Relaxed crystal structures

TlSr2RuO6 (C2/m), relaxed in r2SCAN:
{"group": "C2/m", "cell": {"a": 9.897, "b": 5.733, "c": 5.855, "beta": 124.79}, "sites": [["Tl", "2a", 0, 0, 0], ["Sr", "4i", 0.2467, 0, 0.7349], ["Ru", "2d", 0, 0.5, 0.5], ["O", "4i", 0.27, 0, 0.1797], ["O", "8j", 0.0524, 0.2623, 0.3224]]}

SrRu2O6 (P-31m), relaxed in HSE06:
{"group": "P-31m", "cell": {"a": 5.176, "c": 5.311}, "sites": [["Sr", "1a", 0, 0, 0], ["Ru", "2d", "1/3", "2/3", 0.5], ["O", "6k", 0.3781, 0, 0.3027]]}

TlRuO3 (Pm-3m), relaxed in r2SCAN:
{"group": "Pm-3m", "cell": {"a": 3.936}, "sites": [["Tl", "1a", 0, 0, 0], ["Ru", "1b", 0.5, 0.5, 0.5], ["O", "3c", 0, 0.5, 0.5]]}

TlRuO3 (R-3), relaxed in r2SCAN:
{"group": "R-3", "cell": {"a": 5.264, "c": 20.963}, "sites": [["Tl", "6c", 0, 0, 0.3813], ["Ru", "6c", 0, 0, 0.1667], ["O", "18f", 0.3333, 0.0505, 0.2168]]}

TlRuO3 (R-3), relaxed in HSE06:
{"group": "R-3", "cell": {"a": 5.211, "c": 24.699}, "sites": [["Tl", "6c", 0, 0, 0.3969], ["Ru", "6c", 0, 0, 0.1667], ["O", "18f", 0.3333, 0.0484, 0.209]]}

TlRuO4 (C2/c), relaxed in r2SCAN:
{"group": "C2/c", "cell": {"a": 11.599, "b": 4.859, "c": 5.383, "beta": 98.6}, "sites": [["Ru", "4c", 0.25, 0.25, 0], ["Tl", "4e", 0, 0.2358, 0.25], ["O", "8f", 0.197, -0.0568, 0.7786], ["O", "8f", 0.0982, 0.3783, 0.94]]}

TlRuO3 (P-31m), relaxed in r2SCAN:
{"group": "P-31m", "cell": {"a": 5.244, "c": 9.332}, "sites": [["Tl", "2e", 0, 0, 0.2316], ["Ru", "2d", "1/3", "2/3", 0.5], ["O", "6k", 0.382, 0, 0.3873]]}

TlRuO3 (R-3c), relaxed in r2SCAN:
{"group": "R-3c", "cell": {"a": 5.264, "c": 41.854}, "sites": [["Tl", "12c", 0, 0, 0.0595], ["Ru", "12c", 0, 0, 0.3333], ["O", "36f", 0.3839, -0.0001, 0.0251]]}
